Relaxed crystal structures

Ti4Mo2Si5 (Ibam), relaxed in r2SCAN:
{"group": "Ibam", "cell": {"a": 7.726, "b": 16.459, "c": 5.018}, "sites": [["Ti", "8g", 0, 0.3105, 0.25], ["Ti", "8j", 0.1175, 0.1436, 0], ["Mo", "8j", 0.2468, 0.4354, 0], ["Si", "4a", 0, 0, 0.25], ["Si", "8j", 0.0876, 0.5628, 0], ["Si", "8j", 0.2026, 0.7864, 0]]}

Ti4Mo2Si5 (Ibam), relaxed in r2SCAN:
{"group": "Ibam", "cell": {"a": 7.751, "b": 16.44, "c": 5.078}, "sites": [["Mo", "8g", 0, 0.3107, 0.25], ["Ti", "8j", 0.112, 0.1412, 0], ["Ti", "8j", 0.2461, 0.4355, 0], ["Si", "4a", 0, 0, 0.25], ["Si", "8j", 0.088, 0.5632, 0], ["Si", "8j", 0.2016, 0.7865, 0]]}

Ti4GaSi7 (I-4m2), relaxed in r2SCAN:
{"group": "I-4m2", "cell": {"a": 3.561, "c": 27.193}, "sites": [["Ti", "4e", 0, 0, 0.1772], ["Ti", "4f", 0, 0.5, 0.0759], ["Ga", "2a", 0, 0, 0], ["Si", "2b", 0, 0, 0.5], ["Si", "2c", 0, 0.5, 0.25], ["Si", "2d", 0, 0.5, 0.75], ["Si", "4e", 0, 0, 0.3464], ["Si", "4f", 0, 0.5, 0.595]]}
